Relaxed structures from a DFT study of these cases:
- Al on Ga's site with added H near the interface of amorphous Al2O3 on amorphous InGa3Zn2O8
- Al on Ga's site near the interface of amorphous Al2O3 on amorphous InGa3Zn2O8

They can include metastable forms and reference structures, such as a clean host or a free molecule. Learned potentials proposed many of the starting structures, and made any amorphous part.

A periodic cell (Al53Ga29In10O158Zn20, charge +3, net moment 1 μB), relaxed in r2SCAN:
270
Lattice="11 0 0 0 11 0 0 0 25.3497" pbc="T T T"
Ga 8.377 3.863 0.207
O 7.894 9.379 0.235
O 0.304 9.902 0.301
In 2.517 3.897 0.447
O 5.575 7.161 0.647
Zn 7.633 0.358 0.743
Zn 3.604 0.659 0.72
Ga 5.546 5.217 0.984
Ga 9.608 9.084 0.952
O 8.967 5.435 1.096
Ga 3.449 7.324 1.056
O 5.789 3.199 1.217
O 3.687 5.447 1.206
O 1.532 7.719 1.231
In 10.998 6.172 1.252
O 9.013 2.775 1.575
O 3 2.284 1.686
Zn 10.957 2.864 1.703
O 3.329 10.059 1.742
O 0.398 0.984 1.785
Zn 1.468 9.707 1.931
O 9.019 10.553 2.142
O 6.294 0.344 2.166
O 0.813 4.463 2.33
O 9.879 7.771 2.333
Ga 6.038 2.08 2.621
Zn 8.306 6.375 2.711
O 6.024 5.512 2.81
O 3.971 7.788 2.831
O 7.264 7.986 3.024
Ga 10.323 0.366 3.179
Zn 8.726 3.61 3.247
Ga 5.658 7.274 3.407
In 7.31 9.996 3.444
Ga 2.822 1.994 3.466
Ga 3.885 9.845 3.475
O 0.401 9.815 3.622
O 7.29 2.432 3.935
O 4.651 2.522 3.871
Zn 4.764 4.542 3.859
O 0.97 6.713 3.892
Ga 10.716 8.058 3.966
O 2.876 0.324 4.133
Ga 1.283 4.82 4.09
O 8.769 5.206 4.227
O 10.014 1.85 4.282
Zn 2.788 7.156 4.354
O 5.463 9.747 4.404
O 1.778 2.969 4.582
O 3.163 5.24 4.746
O 8.656 10.661 4.928
O 3.028 8.903 5.088
Ga 8.306 1.498 5.211
Zn 1.643 10.309 5.157
O 5.31 7.224 5.253
Ga 5.479 2.434 5.577
O 5.906 4.251 5.599
O 10.05 7.994 5.646
Zn 10.713 2.909 5.843
O 0.529 4.708 5.835
Ga 4.718 8.87 6.019
In 7.845 4.933 6.096
O 6.664 1.161 6.16
Zn 4.762 5.802 6.336
O 8.763 2.872 6.474
In 2.419 3.856 6.56
Zn 10.745 6.328 6.611
O 4.035 2.455 6.75
In 9.07 9.522 6.678
O 0.583 10.308 6.71
O 4.585 10.463 7.037
O 7.047 9.113 7.224
O 9.122 5.771 7.417
O 0.924 2.491 7.454
O 1.312 7.069 7.509
Ga 6.375 10.817 7.467
O 6.282 5.96 7.644
Zn 1.476 0.635 7.753
O 3.65 5.118 7.752
O 4.259 8.038 7.811
Ga 0.84 8.773 7.795
O 8.717 0.236 8.04
In 8.005 2.256 8.429
Ga 4.413 1.889 8.45
O 10.088 8.93 8.496
O 6.114 1.214 8.737
Zn 2.884 6.784 8.688
Ga 3.862 9.794 8.69
O 3.105 0.717 8.886
O 7.048 4.134 8.916
In 6.17 7.814 8.856
Ga 5.27 4.828 8.951
O 2.046 9.45 8.967
Ga 0.318 2.774 9.229
Zn 8.802 5.221 9.221
O 9.576 3.276 9.484
O 5.508 9.724 9.648
O 0.2 0.884 9.668
O 4.465 3.265 9.673
Ga 9.545 10.919 9.724
O 1.62 3.966 9.792
O 7.829 7.172 9.93
Ga 9.513 7.915 9.931
O 4.873 6.3 9.99
O 10.244 6.282 10.209
Zn 1.863 0.041 10.356
O 8.194 1.029 10.523
Zn 6.287 0.272 10.597
O 2.374 6.911 10.721
Ga 3.057 3.345 10.845
O 9.718 9.486 10.981
In 0.837 5.449 11.145
O 2.994 9.855 11.339
O 2.405 1.763 11.525
In 9.102 2.596 11.638
Zn 7.632 6.285 11.738
Al 4.235 6.438 11.68
O 10.958 3.554 11.918
O 5.281 1.086 12.043
O 3.534 4.727 11.998
Ga 2.199 8.367 11.952
O 8.172 4.477 12.119
O 5.879 6.951 12.326
Zn 3.653 0.22 12.535
O 10.259 1.12 12.814
Ga 1.042 1.562 12.808
Ga 9.769 9.072 12.814
O 8.394 7.826 12.912
O 3.446 7.46 13.006
O 0.586 8.318 12.951
O 0.665 5.632 13.253
Ga 6.154 1.9 13.4
O 1.925 0.073 13.496
Ga 6.622 8.248 13.465
O 8.004 2.142 13.607
Al 0.032 4.058 13.632
O 5.967 3.707 13.674
Zn 4.102 4.201 13.735
O 6.516 10.047 13.738
Al 7.806 4.101 13.818
O 1.254 2.868 14.063
Al 0.716 7.05 14.239
O 9.696 10.028 14.378
Ga 9.425 0.96 14.559
O 9.545 4.063 14.577
O 7.486 5.61 14.785
Al 3.721 7.499 14.816
O 4.192 5.713 15.034
O 5.506 1.373 15.101
O 5.764 7.622 15.073
O 3.34 9.31 15.071
Al 1.976 10.477 15.125
O 2.069 6.793 15.29
O 10.327 7.283 15.262
Al 6.471 10.856 15.276
O 3.283 3.431 15.48
Al 5.871 5.798 15.62
Al 8.781 6.49 15.695
Al 1.456 2.503 15.831
Al 9.948 8.997 15.848
O 8.072 0.372 15.883
O 10.539 1.904 15.88
Al 2.554 5.123 15.877
O 2.299 0.941 16.04
O 0.66 9.659 16.049
Al 4.8 2.715 16.14
O 8.298 8.218 16.085
O 0.856 4.274 16.163
Al 9.877 3.588 16.378
O 5.839 4.136 16.48
O 5.758 9.827 16.499
Al 6.614 8.231 16.702
Al 4.084 9.392 16.68
O 8.16 2.885 16.934
O 9.045 5.207 16.934
O 4.103 7.683 16.992
O 6.721 6.394 17.176
Al 7.37 4.426 17.344
Al 8.065 1.22 17.445
O 4.379 1.952 17.639
O 2.695 5.312 17.625
O 2.962 10.187 17.677
O 1.606 2.505 17.806
Al 1.182 9.619 17.778
Al 2.76 1.024 17.91
Al 2.948 6.991 18.107
O 10.37 3.46 18.229
Al 1.232 4.323 18.197
O 10.28 9.095 18.181
O 6.631 0.64 18.319
O 1.478 7.949 18.252
O 6.94 8.57 18.436
O 9.432 0.798 18.503
O 0.968 0.184 18.624
Al 0 1.797 18.568
O 0.202 5.725 18.661
Al 7.331 6.857 18.908
Al 10.816 7.433 18.895
Al 9.533 5.031 18.977
O 7.58 4.793 19.076
O 9.081 6.864 19.145
Al 5.221 1.592 19.18
Al 6.5 10.103 19.321
Al 9.549 10.237 19.374
O 3.505 0.948 19.661
O 3.572 6.804 19.739
O 4.913 9.321 19.807
O 1.946 4.199 19.997
O 6.037 2.927 20.127
O 6.082 6.479 20.13
O 0.523 1.871 20.296
O 8.03 10.035 20.264
Al 1.077 0.136 20.497
Al 6.231 4.712 20.508
O 5.795 0.472 20.611
O 2.252 9.761 20.622
O 9.827 4.641 20.714
Al 3.004 5.439 20.668
O 0.263 7.499 20.71
Al 4.905 7.734 20.663
Al 3.933 10.547 20.711
O 10.542 10.264 20.812
Al 1.421 3.014 21.217
O 4.411 4.614 21.356
Al 6.623 1.826 21.478
Al 0.067 5.697 21.578
Al 1.866 8.253 21.599
O 1.801 6.321 21.704
O 6.301 8.619 21.693
O 8.314 2.305 21.943
O 3.668 8.148 21.942
O 7.25 4.853 22.03
Al 7.747 9.636 21.957
Al 8.872 4.098 22.123
O 2.785 2.429 22.243
O 1.113 0.383 22.298
O 0.611 4.039 22.392
O 4.025 10.928 22.516
Al 10.729 10.196 22.648
Al 4.204 3.41 22.657
O 5.693 2.468 22.845
O 9.884 6.035 22.816
O 9.203 9.052 22.754
O 7.192 0.111 22.88
Al 2.582 0.825 23.072
O 0.922 8.827 23.069
O 5.138 6.426 23.299
Al 8.548 1.4 23.485
Al 6.688 5.757 23.457
Al 4.304 7.906 23.547
Al 9.348 7.469 23.596
Al 5.47 10.835 23.577
O 10.032 0.485 23.895
O 9.341 3.679 23.883
O 7.661 7.129 24.037
Al 0.106 3.967 24.061
O 5.507 9.142 24.125
O 4.103 3.538 24.417
O 2.174 0.549 24.724
O 2.97 7.988 24.671
Al 5.745 2.624 24.779
O 6.701 4.574 24.823
Al 1.149 8.392 24.832
O 5.157 0.898 24.926
O 7.575 1.94 24.871
O 0.981 5.174 24.988
O 10.368 7.708 25.02
O 0.579 2.601 25.084
Al 6.683 8.204 25.104
Al 0.472 0.758 25.267

A periodic cell (Al53Ga29In10O158Zn20, charge +4), relaxed in r2SCAN:
270
Lattice="11 0 0 0 11 0 0 0 25.3497" pbc="T T T"
Ga 8.358 3.848 0.194
O 7.878 9.37 0.234
O 0.289 9.891 0.293
In 2.511 3.879 0.416
O 5.578 7.131 0.64
Zn 7.564 0.316 0.718
Zn 3.601 0.665 0.697
Ga 5.53 5.183 0.973
Ga 3.406 7.294 1.035
Ga 9.593 9.082 0.95
O 8.923 5.43 1.143
O 5.786 3.182 1.212
O 3.671 5.428 1.202
In 10.977 6.172 1.25
O 1.508 7.711 1.228
O 9.025 2.825 1.594
O 2.976 2.28 1.682
Zn 10.971 2.857 1.7
O 0.371 0.973 1.775
O 3.295 10.102 1.763
Zn 1.441 9.708 1.92
O 8.999 10.55 2.144
O 6.27 0.336 2.185
O 9.864 7.769 2.348
O 0.751 4.475 2.364
Ga 6.042 2.079 2.626
Zn 8.291 6.394 2.747
O 6.005 5.508 2.801
O 3.95 7.797 2.792
O 7.234 7.997 2.991
Ga 10.298 0.372 3.183
Zn 8.713 3.66 3.261
Ga 5.63 7.275 3.363
Ga 2.816 2.01 3.464
Ga 3.867 9.883 3.48
In 7.306 10 3.457
O 0.387 9.819 3.626
O 4.646 2.524 3.865
O 7.303 2.45 3.92
Zn 4.764 4.543 3.878
O 0.964 6.716 3.916
Ga 10.71 8.064 3.976
Ga 1.252 4.833 4.111
O 2.866 0.355 4.168
O 10.022 1.86 4.301
O 8.725 5.241 4.277
Zn 2.787 7.162 4.317
O 5.447 9.741 4.402
O 1.796 3.015 4.585
O 3.179 5.266 4.798
O 8.665 10.671 4.927
O 3.003 8.912 5.057
Ga 8.301 1.516 5.206
O 5.278 7.235 5.214
Zn 1.619 10.32 5.155
Ga 5.448 2.424 5.582
O 5.87 4.238 5.609
O 10.057 7.989 5.667
Zn 10.679 2.912 5.89
O 0.509 4.712 5.867
Ga 4.675 8.869 6.004
O 6.645 1.142 6.112
In 7.784 4.942 6.15
Zn 4.735 5.844 6.34
O 8.732 2.884 6.49
In 2.421 3.852 6.577
Zn 10.74 6.335 6.636
In 9.107 9.556 6.692
O 0.596 10.291 6.732
O 4.015 2.428 6.757
O 4.565 10.451 7.025
O 7.076 9.134 7.218
O 9.125 5.762 7.447
Ga 6.354 10.814 7.42
O 0.929 2.487 7.46
O 1.333 7.049 7.512
O 6.257 5.984 7.586
Zn 1.482 0.631 7.765
O 3.666 5.114 7.751
O 4.235 8.037 7.785
Ga 0.857 8.759 7.822
O 8.791 0.253 8.046
Ga 4.421 1.881 8.46
In 8.02 2.236 8.471
O 10.101 8.893 8.496
O 6.119 1.18 8.714
Zn 2.922 6.766 8.711
Ga 3.864 9.782 8.694
In 6.189 7.808 8.795
O 3.115 0.699 8.892
Ga 5.375 4.821 8.932
O 7.107 4.074 9.011
O 2.056 9.42 9.004
Ga 0.349 2.763 9.25
Zn 8.8 5.179 9.264
O 9.615 3.255 9.507
O 5.502 9.689 9.645
O 0.232 0.874 9.684
O 4.488 3.277 9.65
Ga 9.571 10.915 9.742
O 1.64 3.97 9.8
O 7.824 7.162 9.927
Ga 9.509 7.903 9.939
O 4.871 6.295 9.96
O 10.242 6.266 10.211
Zn 1.887 0.042 10.376
O 8.201 1.01 10.528
Zn 6.293 0.239 10.583
O 2.394 6.905 10.732
Ga 3.092 3.35 10.838
O 9.731 9.475 10.985
In 0.841 5.443 11.155
O 3.011 9.857 11.361
O 2.425 1.774 11.524
In 9.117 2.573 11.647
Zn 7.641 6.297 11.747
Al 4.222 6.434 11.661
O 10.952 3.563 11.936
O 5.299 1.083 12.024
O 3.553 4.727 11.997
Ga 2.21 8.369 11.968
O 8.186 4.493 12.114
O 5.878 6.956 12.302
Zn 3.679 0.226 12.55
O 10.281 1.104 12.816
Ga 1.062 1.565 12.809
Ga 9.78 9.079 12.828
O 8.39 7.835 12.899
O 3.471 7.46 13.004
O 0.596 8.321 12.956
O 0.669 5.643 13.257
Ga 6.169 1.903 13.381
O 1.955 0.082 13.499
Ga 6.626 8.263 13.463
O 8.02 2.148 13.591
O 5.988 3.719 13.633
Al 0.049 4.067 13.654
Zn 4.114 4.202 13.738
O 6.521 10.061 13.723
Al 7.823 4.103 13.824
O 1.272 2.872 14.057
Al 0.716 7.058 14.253
O 9.699 10.021 14.397
Ga 9.443 0.951 14.568
O 9.55 4.06 14.575
O 7.496 5.619 14.771
Al 3.733 7.505 14.824
O 4.202 5.716 15.03
O 5.511 1.384 15.081
O 5.769 7.624 15.055
O 3.362 9.316 15.071
Al 1.998 10.479 15.13
O 2.081 6.802 15.285
O 10.329 7.288 15.274
Al 6.476 10.864 15.269
O 3.293 3.437 15.477
Al 5.881 5.798 15.611
Al 8.78 6.499 15.705
Al 1.467 2.513 15.83
O 8.073 0.383 15.875
O 10.554 1.91 15.873
Al 2.564 5.134 15.877
Al 9.958 8.999 15.892
O 2.313 0.953 16.032
O 0.679 9.663 16.038
Al 4.802 2.711 16.14
O 0.864 4.283 16.143
O 8.294 8.223 16.086
Al 9.882 3.586 16.378
O 5.853 4.129 16.453
O 5.768 9.828 16.486
Al 6.614 8.233 16.702
Al 4.098 9.395 16.692
O 8.168 2.882 16.93
O 9.047 5.203 16.929
O 4.112 7.683 16.989
O 6.726 6.39 17.161
Al 7.372 4.418 17.338
Al 8.059 1.218 17.448
O 4.385 1.956 17.641
O 2.704 5.323 17.624
O 2.96 10.207 17.656
O 1.616 2.52 17.804
Al 1.188 9.627 17.769
Al 2.764 1.039 17.917
Al 2.962 6.999 18.127
O 10.272 9.104 18.136
O 10.38 3.468 18.225
Al 1.256 4.332 18.206
O 6.627 0.636 18.319
O 1.489 7.964 18.251
O 6.921 8.558 18.441
O 9.437 0.807 18.489
O 0.972 0.192 18.615
Al 0.003 1.802 18.566
O 0.205 5.737 18.624
Al 7.321 6.848 18.9
Al 10.827 7.455 18.926
Al 9.533 5.04 18.953
O 7.582 4.79 19.067
O 9.078 6.869 19.104
Al 5.223 1.586 19.185
Al 6.477 10.095 19.341
Al 9.541 10.241 19.355
O 3.493 0.96 19.664
O 4.848 9.351 19.716
O 3.578 6.819 19.762
O 1.953 4.242 20.016
O 6.038 2.927 20.132
O 6.067 6.464 20.106
O 8.032 10.043 20.242
O 0.535 1.88 20.288
Al 1.071 0.137 20.489
Al 6.245 4.709 20.507
O 5.794 0.471 20.612
O 2.234 9.748 20.627
O 9.833 4.698 20.691
Al 3.027 5.47 20.731
O 0.259 7.481 20.68
Al 4.969 7.804 20.65
Al 3.911 10.536 20.687
O 10.531 10.28 20.791
Al 1.409 3.035 21.218
O 4.442 4.624 21.394
Al 6.639 1.823 21.477
Al 0.106 5.771 21.555
Al 1.832 8.184 21.562
O 6.322 8.564 21.678
O 1.872 6.282 21.818
O 3.681 8.143 21.93
Al 7.704 9.577 21.922
O 8.324 2.325 21.966
O 7.261 4.87 22.029
Al 8.913 4.145 22.136
O 2.77 2.437 22.246
O 1.105 0.366 22.291
O 0.545 4.021 22.38
O 4.014 10.922 22.504
Al 10.711 10.169 22.62
Al 4.206 3.391 22.66
O 9.185 9.052 22.743
O 5.696 2.45 22.847
O 9.881 6.04 22.791
O 7.19 0.094 22.866
Al 2.572 0.819 23.058
O 0.902 8.802 23.054
O 5.093 6.394 23.432
Al 8.529 1.349 23.467
Al 6.681 5.751 23.456
Al 4.291 7.925 23.541
Al 9.336 7.473 23.574
Al 5.469 10.819 23.551
O 10.033 0.473 23.887
O 9.333 3.743 23.914
Al 0.098 3.97 24.059
O 7.662 7.103 24.056
O 5.482 9.143 24.153
O 4.105 3.506 24.422
O 2.165 0.55 24.716
O 2.956 7.999 24.674
Al 5.753 2.605 24.769
O 6.689 4.556 24.818
Al 1.129 8.383 24.812
O 5.175 0.873 24.926
O 7.591 1.925 24.876
O 0.972 5.168 25.002
O 10.342 7.693 25.022
O 0.573 2.599 25.081
Al 6.676 8.194 25.086
Al 0.452 0.749 25.245

A periodic cell (Al53Ga29In10O158Zn20, charge -1, net moment 1 μB), relaxed in r2SCAN:
270
Lattice="11 0 0 0 11 0 0 0 25.3497" pbc="T T T"
Ga 8.361 3.909 0.222
O 7.867 9.373 0.215
O 0.284 9.898 0.272
In 2.502 3.895 0.439
Zn 7.581 0.334 0.719
Zn 3.599 0.669 0.683
O 5.598 7.184 0.712
Ga 9.584 9.084 0.927
Ga 5.532 5.225 0.959
Ga 3.435 7.338 1
O 3.675 5.464 1.148
O 8.948 5.467 1.14
O 5.773 3.184 1.198
O 1.511 7.723 1.19
In 10.985 6.183 1.258
O 8.971 2.818 1.596
O 2.982 2.279 1.673
Zn 10.916 2.852 1.697
O 3.292 10.083 1.713
O 0.352 0.971 1.761
Zn 1.434 9.708 1.903
O 8.985 10.553 2.123
O 6.268 0.341 2.167
O 0.795 4.445 2.308
O 9.864 7.795 2.327
Ga 6.031 2.086 2.612
O 6.003 5.5 2.791
Zn 8.298 6.394 2.758
O 3.93 7.808 2.777
O 7.251 7.995 3.075
Ga 10.281 0.368 3.175
Zn 8.706 3.653 3.283
Ga 5.622 7.276 3.333
Ga 3.85 9.843 3.44
Ga 2.817 1.999 3.458
In 7.287 10.01 3.468
O 0.381 9.823 3.606
O 0.948 6.705 3.839
O 7.281 2.439 3.924
O 4.643 2.524 3.86
Zn 4.776 4.562 3.907
Ga 10.711 8.06 3.964
O 2.86 0.323 4.116
Ga 1.267 4.797 4.068
O 10.005 1.88 4.263
O 8.723 5.237 4.288
Zn 2.791 7.123 4.317
O 5.418 9.75 4.388
O 1.75 2.938 4.577
O 3.104 5.205 4.661
O 8.691 10.679 4.904
O 2.959 8.893 5.039
Zn 1.612 10.326 5.14
Ga 8.309 1.52 5.205
O 5.175 7.203 5.161
Ga 5.476 2.431 5.567
O 5.903 4.24 5.612
O 10.066 7.999 5.654
O 0.523 4.708 5.813
Zn 10.695 2.919 5.873
Ga 4.633 8.836 5.973
O 6.648 1.116 6.086
In 7.823 4.988 6.202
Zn 4.826 5.834 6.411
O 8.743 2.871 6.488
In 2.441 3.865 6.534
Zn 10.77 6.327 6.622
O 4.03 2.408 6.733
In 9.138 9.573 6.695
O 0.607 10.288 6.732
O 4.551 10.428 7
O 7.105 9.144 7.214
Ga 6.335 10.801 7.387
O 0.949 2.484 7.45
O 9.203 5.731 7.488
O 1.341 7.045 7.538
O 6.338 5.982 7.646
Zn 1.523 0.633 7.743
O 3.658 5.078 7.745
O 4.245 8.027 7.778
Ga 0.875 8.749 7.827
O 8.848 0.266 8.056
Ga 4.438 1.9 8.448
In 8.042 2.232 8.481
O 10.123 8.904 8.522
O 6.127 1.157 8.694
Zn 2.942 6.703 8.688
Ga 3.88 9.76 8.679
In 6.207 7.793 8.784
O 3.142 0.707 8.894
Ga 5.479 4.819 8.966
O 2.07 9.44 8.999
Ga 0.386 2.748 9.237
O 7.153 4 9.155
Zn 8.809 5.155 9.269
O 9.661 3.231 9.53
O 5.503 9.674 9.646
O 0.263 0.869 9.718
O 4.522 3.273 9.662
O 1.661 3.963 9.822
Ga 9.601 10.908 9.758
O 4.895 6.275 9.981
O 7.83 7.221 9.969
Ga 9.532 7.899 9.954
O 10.224 6.258 10.293
Zn 1.912 0.023 10.367
Zn 6.309 0.231 10.563
O 8.217 0.987 10.554
Ga 3.125 3.355 10.836
O 2.401 6.898 10.753
O 9.773 9.468 11.021
In 0.855 5.431 11.168
O 3.02 9.845 11.381
O 2.467 1.778 11.549
In 9.127 2.596 11.634
Zn 7.67 6.281 11.731
Al 4.267 6.435 11.673
O 5.326 1.064 12.04
O 10.995 3.536 11.969
O 3.578 4.727 12.015
Ga 2.222 8.353 11.98
O 8.222 4.484 12.156
O 5.91 6.93 12.343
Zn 3.677 0.238 12.542
O 10.285 1.107 12.837
Ga 1.067 1.577 12.799
Ga 9.795 9.073 12.857
O 3.491 7.46 13.022
O 8.423 7.818 12.954
O 0.616 8.323 13
O 0.668 5.64 13.288
Ga 6.185 1.89 13.396
O 1.956 0.092 13.517
Ga 6.647 8.232 13.478
O 8.029 2.134 13.626
O 5.995 3.697 13.683
Al 0.063 4.058 13.678
Al 7.834 4.096 13.836
Zn 4.129 4.2 13.75
O 6.535 10.034 13.752
O 1.289 2.861 14.076
Al 0.721 7.055 14.28
O 9.707 10.018 14.433
Ga 9.451 0.95 14.578
O 9.561 4.048 14.598
O 7.502 5.611 14.791
Al 3.749 7.508 14.834
O 4.212 5.714 15.048
O 5.518 1.369 15.103
O 5.776 7.618 15.086
O 3.377 9.316 15.1
Al 2.019 10.492 15.145
O 2.096 6.803 15.298
O 10.342 7.287 15.317
Al 6.481 10.847 15.286
O 3.311 3.439 15.493
Al 5.89 5.796 15.631
Al 8.782 6.503 15.723
Al 1.479 2.522 15.842
O 8.074 0.376 15.895
O 10.56 1.908 15.898
Al 2.572 5.134 15.891
Al 9.971 9.003 15.942
O 2.324 0.97 16.047
O 0.697 9.672 16.044
O 0.879 4.288 16.129
O 8.297 8.224 16.102
Al 4.814 2.707 16.154
Al 9.882 3.584 16.392
O 5.854 4.13 16.484
O 5.768 9.82 16.504
Al 6.619 8.229 16.728
Al 4.102 9.384 16.734
O 8.16 2.877 16.941
O 9.039 5.193 16.927
O 4.113 7.673 17.019
O 6.733 6.386 17.175
Al 7.378 4.42 17.361
Al 8.047 1.215 17.463
O 2.714 5.321 17.634
O 4.391 1.956 17.656
O 2.951 10.214 17.655
O 1.627 2.54 17.811
Al 1.199 9.634 17.777
Al 2.764 1.04 17.923
O 10.268 9.122 18.111
O 10.381 3.471 18.22
Al 1.254 4.357 18.233
Al 2.954 6.996 18.157
O 1.486 7.969 18.232
O 6.62 0.625 18.323
O 9.441 0.821 18.483
O 6.925 8.556 18.456
O 0.968 0.21 18.601
Al 0.007 1.814 18.556
O 0.196 5.751 18.564
Al 7.331 6.853 18.925
Al 9.55 5.069 18.957
Al 10.835 7.447 18.953
O 7.595 4.788 19.081
O 9.074 6.88 19.093
Al 5.224 1.569 19.206
Al 9.543 10.255 19.348
Al 6.465 10.078 19.382
O 3.491 0.948 19.671
O 4.814 9.364 19.657
O 3.543 6.828 19.792
O 1.94 4.267 20.036
O 6.052 2.922 20.123
O 6.043 6.452 20.083
O 8.047 10.081 20.228
O 0.543 1.897 20.273
Al 1.066 0.153 20.489
Al 6.227 4.711 20.518
O 5.809 0.475 20.62
Al 4.991 7.841 20.647
O 2.189 9.748 20.59
O 9.87 4.712 20.678
O 0.278 7.501 20.673
Al 3.865 10.481 20.679
Al 3.011 5.494 20.794
O 10.52 10.326 20.784
Al 1.387 3.058 21.224
O 4.443 4.604 21.368
Al 6.652 1.831 21.48
Al 0.133 5.833 21.538
Al 1.82 8.153 21.535
O 6.34 8.582 21.621
O 1.893 6.253 21.926
O 3.679 8.221 21.894
Al 7.696 9.572 21.895
O 8.333 2.35 21.97
O 7.266 4.887 22.026
Al 8.953 4.221 22.144
O 2.762 2.458 22.239
O 1.098 0.393 22.286
O 0.501 3.993 22.396
O 4.003 10.944 22.482
Al 10.711 10.175 22.602
Al 4.202 3.408 22.658
O 9.182 9.056 22.725
O 5.699 2.476 22.837
O 9.861 6.042 22.767
O 7.188 0.102 22.851
Al 2.568 0.837 23.047
O 0.901 8.822 23.038
Al 6.647 5.77 23.444
O 5.071 6.384 23.412
Al 8.522 1.362 23.461
Al 4.288 7.909 23.489
Al 5.459 10.805 23.529
Al 9.319 7.474 23.559
O 10.023 0.478 23.877
O 9.318 3.771 23.935
O 7.648 7.112 24.047
Al 0.085 3.973 24.073
O 5.455 9.145 24.151
O 4.089 3.495 24.42
O 2.957 8.014 24.637
O 2.156 0.567 24.702
Al 5.75 2.604 24.764
O 6.687 4.579 24.822
Al 1.129 8.387 24.785
O 5.16 0.875 24.892
O 7.575 1.92 24.861
O 0.964 5.174 24.997
O 10.34 7.704 24.994
O 0.549 2.598 25.085
Al 6.65 8.201 25.076
Al 0.445 0.754 25.237
